Relaxed structures from a DFT study of Y in place of Hf paired with a vacancy of O at the head-to-tail 90° domain wall on (011) in polar orthorhombic (Pca21) HfO2

They can include metastable forms and reference structures, such as a clean host or a free molecule. Learned potentials proposed many of the starting structures, and made any amorphous part.

The defect with the wall at one place (Hf87O175Y, charge +1), relaxed in r2SCAN+rVV10:
263
Lattice="7.1141 5.2312 0 0 10.4624 0 3.5564 -0.0795 39.3342" pbc="T T T"
O 1.452 3.373 0.297
O 1.452 8.604 0.298
O 4.878 3.723 0.77
O 1.598 6.061 0.815
O 4.879 8.954 0.77
O 1.598 11.293 0.815
Hf 6.696 7.946 0.868
Hf 6.695 13.177 0.867
Hf 3.176 2.467 0.96
O 5.049 6.36 1.006
Hf 3.176 7.699 0.959
O 5.05 11.591 1.006
O 6.793 9.678 2.132
O 6.793 14.91 2.132
O 2.96 4.056 2.501
O 2.961 9.287 2.501
Hf 4.845 5.034 2.621
O 7.163 7.091 2.622
Hf 4.845 10.265 2.621
O 7.163 12.322 2.622
Hf 1.338 5.394 2.772
O 3.198 6.653 2.768
Hf 1.338 10.624 2.772
O 3.199 11.884 2.768
O 4.962 8.535 3.87
O 4.962 13.767 3.87
O 1.154 3.798 4.342
O 1.154 9.029 4.341
Hf 3.006 2.766 4.408
O 5.434 5.915 4.352
Hf 3.006 7.997 4.408
O 5.434 11.146 4.353
O 1.428 1.199 4.619
O 1.428 6.43 4.619
Hf 6.658 7.667 4.559
Hf 6.658 12.899 4.558
O 3.18 4.507 5.631
O 3.18 9.738 5.632
O 3.668 7.133 6.119
O 6.463 9.234 6.126
O 3.668 12.364 6.119
O 6.463 14.465 6.126
Hf 1.205 5.043 6.193
Hf 1.205 10.275 6.192
Hf 4.869 5.379 6.317
Hf 4.869 10.611 6.317
O 6.738 6.609 6.402
O 6.738 11.84 6.402
O 1.385 3.301 7.42
O 1.385 8.532 7.42
O 4.674 3.809 7.899
O 1.888 5.905 7.899
O 4.674 9.04 7.899
O 1.887 11.136 7.899
Hf 6.52 7.99 7.975
Hf 6.52 13.221 7.975
Hf 3.08 2.434 8.095
Hf 3.08 7.665 8.095
O 4.943 6.429 8.179
O 4.943 11.66 8.179
O 6.705 4.48 9.245
O 6.706 9.712 9.244
O 2.895 3.997 9.681
Hf 4.723 5.052 9.748
O 7.205 7.111 9.675
O 2.896 9.229 9.681
Hf 4.723 10.283 9.749
O 7.205 12.343 9.674
Hf 1.302 5.361 9.874
Hf 1.302 10.592 9.875
O 3.138 6.619 9.952
O 3.138 11.85 9.952
O 4.894 3.336 11.033
O 4.895 8.567 11.034
O 5.328 5.963 11.448
O 5.329 11.193 11.448
O 1.183 3.772 11.466
O 1.184 9.004 11.467
Hf 2.963 2.71 11.557
Hf 6.626 7.701 11.63
Hf 2.963 7.941 11.557
Hf 6.625 12.933 11.629
O 1.363 1.145 11.74
O 1.363 6.377 11.739
O 3.154 4.357 13.044
O 3.154 9.588 13.047
O 6.494 4.066 13.126
O 6.495 9.295 13.129
O 3.522 1.774 13.28
O 3.52 7.005 13.28
Hf 8.266 10.276 13.34
Hf 8.266 15.508 13.342
Hf 4.885 5.344 13.426
O 6.606 6.687 13.438
Hf 4.886 10.575 13.43
O 6.604 11.919 13.436
O 1.367 3.341 14.637
O 1.367 8.573 14.636
O 5.048 3.665 15.103
O 8.358 6.028 15.122
O 5.045 8.901 15.105
O 8.345 11.256 15.12
Hf 3.233 2.66 15.159
Hf 6.753 7.668 15.242
Hf 3.234 7.899 15.158
Hf 6.757 12.891 15.242
O 4.881 6.304 15.298
O 4.88 11.532 15.301
O 3.138 4.394 16.461
O 3.136 9.624 16.475
O 6.964 4.018 16.825
O 6.961 9.258 16.823
O 2.785 1.812 16.935
Hf 5.085 4.988 16.898
O 2.768 7.051 16.927
Hf 5.079 10.229 16.92
Hf 8.589 5.354 17.065
O 6.729 6.626 17.062
Hf 8.592 10.583 17.06
O 6.722 11.857 17.065
O 4.966 3.286 18.223
O 4.967 8.513 18.213
O 4.495 5.893 18.635
Hf 6.924 7.96 18.7
O 8.767 8.986 18.66
O 4.505 11.115 18.672
Hf 6.916 13.176 18.705
O 8.757 14.216 18.673
Hf 3.258 7.645 18.847
Hf 3.264 2.393 18.855
O 8.493 6.375 18.924
O 8.487 11.608 18.918
O 6.75 4.449 19.974
O 6.746 9.691 19.98
O 3.449 3.964 20.446
O 6.273 7.093 20.418
O 6.268 12.305 20.44
Hf 5.046 5.347 20.536
O 3.447 9.194 20.455
Hf 8.718 10.233 20.494
Hf 8.709 15.46 20.509
Hf 5.043 10.555 20.616
O 3.164 1.332 20.708
O 3.174 6.584 20.688
O 8.509 8.478 21.723
O 8.546 13.71 21.762
O 5.247 3.736 22.2
O 8.011 5.87 22.244
O 5.219 8.972 22.235
O 8.097 11.108 22.245
Hf 3.349 2.697 22.277
Hf 3.393 7.929 22.296
O 4.986 6.362 22.404
Hf 6.814 7.615 22.405
Hf 6.854 12.8 22.392
O 4.961 11.584 22.492
O 3.201 4.447 23.492
O 3.182 9.658 23.562
Hf 5.223 4.915 23.856
O 2.702 1.859 23.997
O 7.038 3.905 23.952
O 7.021 9.169 23.991
O 2.933 6.958 24.092
Hf 5.173 10.223 24.083
Hf 8.606 5.372 24.203
Hf 8.609 10.568 24.222
O 6.638 6.503 24.339
O 6.74 11.803 24.268
O 4.973 8.426 25.331
O 4.929 3.556 25.413
O 8.801 14.293 25.728
O 8.829 9.053 25.753
O 4.515 11.182 25.757
Hf 6.969 7.971 25.896
Hf 6.931 13.224 25.881
Hf 3.271 2.416 26.028
Hf 3.176 7.801 25.996
O 8.513 11.688 26.048
O 8.564 6.439 26.052
O 6.887 4.48 27.007
O 6.768 9.762 27.021
O 3.401 3.919 27.588
O 6.322 7.139 27.568
O 3.47 9.258 27.555
Hf 8.732 10.251 27.65
O 6.23 12.378 27.574
Hf 8.727 5.055 27.692
O 3.299 6.598 27.653
Hf 5.073 10.606 27.79
O 3.212 1.358 27.856
Y 5.12 5.26 27.881
O 8.555 13.706 28.802
O 8.508 8.509 28.866
O 5.273 9.037 29.314
O 8.084 11.129 29.336
O 8.018 5.87 29.373
Hf 3.415 7.964 29.427
Hf 3.387 2.732 29.462
O 5.257 3.715 29.465
Hf 6.826 7.641 29.589
O 5.004 11.62 29.633
Hf 6.866 12.858 29.593
O 4.951 6.478 29.747
O 3.211 4.501 30.628
O 3.212 9.709 30.598
O 7.079 3.955 31.14
O 9.829 7.094 31.146
O 7.046 9.201 31.134
O 9.785 12.363 31.126
Hf 5.191 10.245 31.222
Hf 5.204 5.015 31.251
Hf 8.643 5.346 31.376
O 6.8 6.561 31.445
Hf 8.64 10.585 31.355
O 6.779 11.8 31.422
O 5.012 3.265 32.442
O 5.003 8.487 32.405
O 4.482 5.873 32.92
O 8.84 9.018 32.904
O 4.493 11.1 32.911
O 8.842 14.256 32.918
Hf 6.988 7.963 33.01
Hf 6.991 13.192 33.012
Hf 3.313 2.407 33.145
Hf 3.309 7.639 33.128
O 8.574 6.411 33.221
O 8.567 11.638 33.206
O 6.796 4.464 34.239
O 6.795 9.693 34.238
O 3.493 3.967 34.695
O 6.285 7.085 34.688
O 3.499 9.196 34.69
O 6.292 12.313 34.692
Hf 8.782 5.023 34.793
Hf 8.777 10.256 34.787
Hf 5.084 5.331 34.914
Hf 5.087 10.561 34.915
O 3.264 1.352 34.982
O 3.255 6.585 34.978
O 8.601 8.523 36.022
O 8.602 13.755 36.024
O 5.2 3.741 36.473
O 8.17 5.934 36.471
O 5.201 8.973 36.474
O 8.169 11.163 36.469
Hf 3.418 2.682 36.598
Hf 3.419 7.911 36.594
Hf 6.872 7.672 36.666
Hf 6.873 12.902 36.668
O 5.027 6.351 36.767
O 5.029 11.583 36.769
O 10.338 9.573 38.032
O 10.337 14.805 38.031
O 7.005 4.051 38.112
O 7.005 9.281 38.113
O 9.967 6.98 38.31
O 9.967 12.211 38.309
Hf 5.23 5.011 38.375
Hf 5.23 10.242 38.375
Hf 8.607 5.316 38.478
O 6.899 6.663 38.467
Hf 8.607 10.547 38.478
O 6.901 11.894 38.468

The defect with the wall at one place (Hf87O175Y, charge +1), relaxed in r2SCAN+rVV10:
263
Lattice="7.1141 5.2312 0 0 10.4624 0 3.5564 -0.0795 39.3342" pbc="T T T"
O 1.426 3.381 0.315
O 1.426 8.612 0.316
O 4.861 3.703 0.781
O 1.54 6.069 0.798
Hf 6.674 7.934 0.836
O 4.864 8.939 0.783
O 1.554 11.297 0.796
Hf 6.676 13.158 0.837
Hf 3.151 2.468 0.918
Hf 3.155 7.708 0.917
O 5.028 6.341 0.976
O 5.029 11.57 0.978
O 6.77 14.892 2.14
O 6.772 9.66 2.154
O 2.944 4.058 2.501
O 2.947 9.297 2.5
Hf 4.822 5.026 2.575
O 7.138 7.087 2.606
Hf 4.829 10.268 2.597
O 7.12 12.31 2.614
Hf 1.318 5.392 2.742
O 3.177 6.665 2.737
Hf 1.315 10.621 2.737
O 3.185 11.895 2.74
O 4.939 8.551 3.89
O 4.941 13.786 3.9
O 1.149 3.791 4.35
O 5.41 5.931 4.313
O 1.14 9.024 4.337
O 5.401 11.153 4.35
Hf 2.99 2.751 4.382
Hf 2.982 7.998 4.377
Hf 6.648 7.683 4.524
Hf 6.642 12.893 4.533
O 1.42 1.184 4.595
O 1.415 6.413 4.601
O 3.157 4.486 5.65
O 3.16 9.728 5.656
O 3.634 7.13 6.096
O 6.459 9.232 6.132
O 3.639 12.342 6.117
O 6.458 14.465 6.124
Hf 1.198 5.035 6.186
Hf 4.86 5.384 6.213
Hf 1.188 10.271 6.17
Hf 4.863 10.593 6.293
O 6.732 6.621 6.365
O 6.742 11.832 6.385
O 1.361 3.284 7.438
O 1.397 8.515 7.4
O 4.659 3.772 7.876
O 1.895 5.906 7.921
O 4.688 9.008 7.913
O 1.811 11.144 7.921
Hf 6.515 7.966 7.973
Hf 6.558 13.197 7.954
Hf 3.053 2.374 8.069
O 4.921 6.398 8.082
Hf 3.092 7.651 8.082
O 4.945 11.62 8.169
O 6.705 4.484 9.171
O 6.724 9.695 9.238
Hf 4.683 4.95 9.533
O 2.868 3.939 9.629
O 2.885 9.205 9.669
O 7.205 12.358 9.674
O 6.978 6.997 9.768
Hf 4.733 10.258 9.76
Hf 1.3 5.407 9.881
Hf 1.298 10.604 9.899
O 3.166 11.838 9.946
O 3.268 6.538 10.017
O 4.934 8.459 11.008
O 4.977 3.591 11.09
O 1.105 3.867 11.405
O 1.077 9.089 11.431
O 5.392 11.217 11.434
Hf 2.976 2.795 11.559
Hf 2.937 8.006 11.573
O 1.395 1.262 11.726
O 1.342 6.474 11.729
Hf 6.731 7.836 11.674
Hf 6.635 12.913 11.705
O 3.02 4.514 12.686
O 3.139 9.797 12.699
O 3.584 7.173 13.246
O 6.437 9.292 13.233
O 3.677 1.95 13.251
O 6.505 3.954 13.267
O 6.607 6.632 13.33
Hf 8.288 15.517 13.328
Hf 8.294 10.32 13.37
Hf 4.834 10.64 13.468
O 6.694 11.855 13.533
Y 4.787 5.295 13.559
O 1.352 3.277 14.48
O 1.399 8.544 14.545
O 1.822 0.701 15.014
O 4.634 9.071 14.992
O 4.651 3.749 15.145
O 1.888 5.905 15.051
Hf 6.493 7.998 15.105
Hf 6.521 13.228 15.14
Hf 3.041 2.43 15.271
Hf 3.08 7.675 15.267
O 4.903 11.653 15.311
O 4.956 6.511 15.425
O 6.696 4.534 16.308
O 6.695 9.742 16.278
O 2.828 3.988 16.818
O 7.236 7.165 16.804
O 2.861 9.235 16.813
O 7.191 12.359 16.826
Hf 4.704 5.049 16.93
Hf 4.717 10.279 16.9
Hf 8.381 5.387 17.034
O 3.129 1.372 17.101
O 3.107 6.595 17.124
Hf 8.378 10.612 17.055
O 4.895 3.3 18.122
O 4.905 8.522 18.085
O 5.425 5.908 18.599
O 8.179 9.059 18.597
O 5.413 11.135 18.59
O 8.182 14.283 18.584
Hf 2.916 2.763 18.691
Hf 2.919 7.997 18.689
Hf 6.598 7.673 18.808
Hf 6.594 12.903 18.824
O 8.454 6.441 18.885
O 8.448 11.676 18.9
O 3.111 4.498 19.92
O 3.113 9.726 19.92
O 3.615 1.884 20.371
O 6.415 4.002 20.375
O 3.622 7.119 20.368
O 6.408 9.23 20.37
Hf 8.244 5.059 20.467
Hf 8.24 10.288 20.472
Hf 4.823 5.365 20.594
Hf 4.82 10.595 20.595
O 6.653 6.62 20.658
O 6.643 11.848 20.662
O 8.419 8.559 21.705
O 8.42 13.789 21.703
O 8.851 5.967 22.15
O 4.707 3.775 22.152
O 4.707 9.006 22.154
O 8.851 11.201 22.151
Hf 3.035 2.475 22.347
Hf 3.035 7.707 22.346
Hf 6.489 7.945 22.274
Hf 6.49 13.179 22.278
O 4.88 6.385 22.446
O 4.878 11.617 22.449
O 6.684 4.376 23.714
O 6.685 9.607 23.713
O 2.903 4.086 23.792
O 2.903 9.317 23.792
O 7.052 7.014 23.989
O 7.053 12.245 23.991
O 3.005 1.468 24.148
Hf 4.678 5.046 24.055
O 3.008 6.699 24.147
Hf 4.678 10.277 24.055
Hf 8.414 5.351 24.157
Hf 8.414 10.582 24.158
O 4.899 3.328 25.311
O 4.899 8.559 25.312
O 4.75 6.016 25.83
O 8.586 8.91 25.784
O 4.75 11.247 25.83
O 8.586 14.141 25.784
Hf 6.77 7.903 25.881
Hf 6.769 13.134 25.882
Hf 3.175 2.423 25.975
O 8.415 6.316 26.021
Hf 3.175 7.654 25.974
O 8.416 11.547 26.021
O 6.671 4.404 27.146
O 6.672 9.635 27.146
O 3.39 4.011 27.516
O 3.39 9.242 27.516
Hf 8.62 4.99 27.636
O 6.3 7.048 27.636
Hf 8.62 10.221 27.636
O 6.3 12.279 27.636
O 3.151 1.377 27.783
Hf 5.012 5.35 27.787
O 3.151 6.608 27.782
Hf 5.012 10.581 27.787
O 8.502 8.492 28.884
O 8.502 13.723 28.884
Hf 3.344 2.723 29.422
O 5.196 3.755 29.356
O 8.029 5.871 29.366
Hf 3.344 7.954 29.422
O 5.196 8.986 29.356
O 8.029 11.102 29.366
O 4.922 6.387 29.634
Hf 6.806 7.624 29.572
O 4.922 11.618 29.633
Hf 6.806 12.855 29.573
O 3.17 4.464 30.645
O 3.17 9.695 30.645
O 7.001 3.959 31.141
O 9.795 7.09 31.133
O 7.001 9.191 31.14
O 9.794 12.322 31.133
Hf 5.145 5 31.207
Hf 5.144 10.231 31.207
Hf 8.595 5.336 31.331
Hf 8.595 10.567 31.331
O 6.725 6.565 31.416
O 6.725 11.796 31.416
O 4.965 3.258 32.434
O 4.965 8.489 32.434
O 4.461 5.861 32.913
O 8.79 8.997 32.913
O 4.46 11.092 32.913
O 8.79 14.229 32.913
Hf 6.943 7.947 32.989
Hf 6.943 13.179 32.989
Hf 3.269 2.392 33.109
Hf 3.269 7.622 33.108
O 8.519 6.386 33.193
O 8.519 11.617 33.193
O 6.757 4.438 34.258
O 6.757 9.669 34.257
O 3.454 3.954 34.695
O 6.257 7.069 34.688
O 3.454 9.186 34.695
O 6.257 12.3 34.687
Hf 8.74 5.009 34.762
Hf 8.74 10.24 34.763
Hf 5.047 5.319 34.888
Hf 5.048 10.55 34.887
O 3.211 1.345 34.965
O 3.211 6.575 34.965
O 8.568 8.522 36.044
O 8.569 13.754 36.043
O 5.167 3.73 36.48
O 8.133 5.918 36.462
O 5.168 8.961 36.48
O 8.133 11.148 36.461
Hf 3.387 2.668 36.569
Hf 6.838 7.657 36.643
Hf 3.387 7.899 36.569
Hf 6.838 12.889 36.642
O 4.985 6.335 36.753
O 4.985 11.566 36.752
O 6.97 4.02 38.139
O 6.97 9.249 38.142
O 10.31 9.548 38.057
O 10.31 14.779 38.054
O 9.939 6.966 38.292
O 9.937 12.197 38.291
Hf 5.199 5.003 38.355
Hf 8.58 5.301 38.439
Hf 5.199 10.233 38.352
Hf 8.579 10.531 38.444
O 6.858 11.873 38.449
O 6.856 6.641 38.452

The defect with the wall at one place (Hf87O175Y, charge +1), relaxed in r2SCAN+rVV10:
263
Lattice="7.1141 5.2312 0 0 10.4624 0 3.5564 -0.0795 39.3342" pbc="T T T"
O 1.421 3.381 0.295
O 1.421 8.612 0.295
O 4.852 3.718 0.765
O 1.558 6.067 0.797
Hf 6.667 7.942 0.843
O 4.853 8.95 0.764
O 1.558 11.298 0.797
Hf 6.667 13.174 0.843
Hf 3.147 2.473 0.93
Hf 3.147 7.705 0.93
O 5.021 6.353 0.982
O 5.021 11.584 0.982
O 6.766 9.672 2.129
O 6.766 14.903 2.129
O 2.938 4.06 2.494
O 2.938 9.291 2.493
Hf 4.821 5.035 2.598
O 7.129 7.087 2.607
Hf 4.821 10.266 2.597
O 7.129 12.319 2.607
Hf 1.312 5.394 2.746
O 3.174 6.66 2.744
Hf 1.312 10.624 2.746
O 3.174 11.891 2.744
O 4.938 8.54 3.867
O 4.938 13.771 3.868
O 1.134 3.794 4.334
O 5.405 5.915 4.341
O 1.135 9.025 4.334
O 5.407 11.147 4.339
Hf 2.984 2.764 4.386
Hf 2.985 7.995 4.386
Hf 6.634 7.665 4.535
Hf 6.636 12.898 4.536
O 1.41 1.192 4.6
O 1.41 6.423 4.601
O 3.159 4.5 5.63
O 3.16 9.733 5.628
O 3.649 7.13 6.109
O 6.443 9.23 6.119
O 3.647 12.361 6.108
O 6.445 14.463 6.119
Hf 1.185 5.038 6.172
Hf 1.188 10.271 6.174
Hf 4.851 5.375 6.295
Hf 4.852 10.609 6.29
O 6.725 6.608 6.385
O 6.725 11.84 6.385
O 1.372 3.293 7.409
O 1.374 8.525 7.406
O 4.656 3.804 7.899
O 1.875 5.897 7.891
O 4.652 9.034 7.898
O 1.874 11.13 7.894
Hf 6.507 7.987 7.955
Hf 6.509 13.221 7.957
Hf 3.068 2.424 8.074
Hf 3.065 7.649 8.073
O 4.935 6.42 8.165
O 4.934 11.653 8.162
O 6.703 4.499 9.194
O 6.698 9.731 9.187
O 2.871 3.988 9.68
Hf 4.719 5.037 9.733
O 7.197 7.123 9.674
O 2.867 9.213 9.684
Hf 4.711 10.264 9.713
O 7.21 12.36 9.67
Hf 1.282 5.368 9.851
O 3.152 6.603 9.947
Hf 1.284 10.601 9.858
O 3.149 11.833 9.946
O 4.913 3.297 10.982
O 4.911 8.542 11.002
O 5.412 11.141 11.425
Hf 2.93 2.746 11.516
O 1.09 3.795 11.45
O 5.409 5.9 11.452
Hf 2.931 7.969 11.517
O 1.094 9.036 11.471
Hf 6.613 7.645 11.632
Hf 6.619 12.899 11.632
O 1.364 1.174 11.733
O 1.361 6.407 11.725
O 3.128 4.468 12.796
O 3.116 9.692 12.816
O 3.604 1.872 13.232
O 6.427 3.986 13.245
O 3.611 7.078 13.225
O 6.447 9.212 13.239
Hf 8.264 10.26 13.292
Hf 4.845 10.576 13.334
Hf 8.264 15.497 13.32
Hf 4.838 5.333 13.414
O 6.689 6.587 13.498
O 6.672 11.841 13.485
O 1.371 3.288 14.555
O 8.408 13.75 14.555
O 1.697 5.927 15.035
O 4.725 8.925 14.994
O 1.772 0.725 15.075
O 4.732 3.722 15.057
Hf 6.562 7.894 15.094
Hf 6.506 13.127 15.114
Hf 3.08 2.405 15.21
Hf 3.013 7.616 15.17
O 4.879 11.558 15.211
O 4.896 6.314 15.297
O 2.855 9.218 16.543
O 6.678 9.56 16.502
O 2.911 3.972 16.733
O 6.704 4.323 16.664
Hf 4.646 10.121 16.669
O 7.061 7.003 16.831
Hf 4.691 5.013 16.92
O 6.93 12.168 16.891
O 3.023 6.633 17.01
Hf 8.38 10.584 17.032
Hf 8.422 5.349 17.058
O 3.267 1.253 17.2
O 4.879 3.251 18.222
O 4.816 8.837 18.296
O 4.855 6.155 18.634
O 8.473 8.99 18.556
O 8.629 14.246 18.601
Hf 6.815 13.249 18.733
Hf 2.993 2.627 18.783
Hf 6.667 7.91 18.756
O 8.348 6.415 18.867
Hf 3.141 7.674 18.857
O 8.439 11.636 18.864
O 6.706 9.649 19.927
O 6.666 4.501 19.963
O 3.317 4.117 20.291
O 3.251 9.206 20.413
O 6.277 12.332 20.393
O 3.162 1.46 20.477
Hf 8.591 5.056 20.513
O 6.247 7.111 20.529
Hf 8.537 10.288 20.521
O 3.151 6.642 20.634
Hf 4.979 5.399 20.66
Y 4.96 10.534 20.718
O 8.46 8.523 21.696
O 8.413 13.763 21.748
O 5.139 3.805 22.145
O 8.033 5.934 22.226
O 7.959 11.144 22.229
Hf 3.285 2.75 22.28
Hf 3.269 7.984 22.311
O 5.141 8.961 22.309
Hf 6.721 12.891 22.433
O 4.889 6.401 22.499
Hf 6.771 7.657 22.481
O 4.844 11.722 22.585
O 3.115 4.496 23.465
O 3.114 9.744 23.493
O 2.591 1.917 23.993
O 6.942 3.991 23.978
O 2.63 7.115 24.009
O 6.978 9.218 24.004
Hf 5.083 5.027 24.087
Hf 5.099 10.263 24.103
Hf 8.543 5.371 24.222
Hf 8.548 10.605 24.232
O 6.679 6.586 24.294
O 6.702 11.821 24.287
O 4.905 3.268 25.26
O 4.916 8.509 25.295
O 4.396 5.884 25.778
O 8.761 9.047 25.784
O 4.391 11.121 25.784
O 8.753 14.268 25.77
Hf 6.897 7.989 25.88
Hf 6.891 13.217 25.865
Hf 3.215 2.417 25.993
Hf 3.22 7.649 26.004
O 8.476 6.427 26.07
O 8.476 11.66 26.079
O 6.697 4.512 27.04
O 6.701 9.745 27.049
O 3.436 3.971 27.56
Hf 8.685 5.028 27.647
O 6.192 7.121 27.562
O 3.428 9.205 27.562
O 6.186 12.357 27.555
Hf 8.691 10.26 27.651
Hf 5.009 5.364 27.775
Hf 5.005 10.598 27.774
O 3.146 1.355 27.851
O 3.154 6.586 27.852
O 8.487 8.499 28.825
O 8.486 13.73 28.824
O 5.224 3.804 29.338
O 7.978 5.882 29.34
O 5.222 9.035 29.337
O 7.98 11.117 29.341
Hf 3.364 2.748 29.424
Hf 3.363 7.981 29.427
O 4.939 6.421 29.63
Hf 6.798 7.641 29.553
O 4.939 11.652 29.627
Hf 6.798 12.873 29.55
O 3.164 4.503 30.606
O 3.164 9.734 30.608
O 7.009 3.969 31.121
O 9.772 7.117 31.117
O 7.009 9.2 31.121
O 9.772 12.349 31.119
Hf 5.153 5.025 31.201
Hf 5.153 10.256 31.201
Hf 8.588 5.36 31.327
Hf 8.588 10.592 31.327
O 6.729 6.582 31.408
O 6.728 11.813 31.407
O 4.957 3.272 32.399
O 4.958 8.504 32.398
O 4.452 5.88 32.897
O 8.792 9.025 32.894
O 4.452 11.111 32.896
O 8.792 14.256 32.895
Hf 6.942 7.969 32.982
Hf 6.942 13.2 32.981
Hf 3.265 2.411 33.105
Hf 3.266 7.642 33.106
O 8.519 6.412 33.186
O 8.518 11.643 33.186
O 6.752 4.463 34.229
O 6.752 9.695 34.229
O 3.454 3.97 34.676
O 6.248 7.09 34.673
O 3.454 9.202 34.677
O 6.248 12.322 34.673
Hf 8.737 5.028 34.759
Hf 8.738 10.259 34.759
Hf 5.043 5.338 34.885
Hf 5.043 10.569 34.885
O 3.212 1.359 34.957
O 3.212 6.59 34.958
O 8.563 8.534 36.017
O 8.563 13.765 36.017
O 5.162 3.746 36.462
O 8.13 5.935 36.451
O 5.162 8.977 36.462
O 8.13 11.167 36.451
Hf 3.381 2.685 36.569
Hf 6.834 7.674 36.641
Hf 3.381 7.916 36.569
Hf 6.834 12.905 36.641
O 4.986 6.353 36.747
O 4.986 11.584 36.747
O 10.304 9.57 38.03
O 10.304 14.801 38.03
O 6.968 4.043 38.112
O 6.968 9.275 38.112
O 9.933 6.982 38.288
O 9.933 12.213 38.288
Hf 5.195 5.014 38.351
Hf 8.573 5.317 38.447
O 6.86 6.661 38.447
Hf 5.195 10.245 38.351
Hf 8.573 10.548 38.446
O 6.86 11.893 38.447
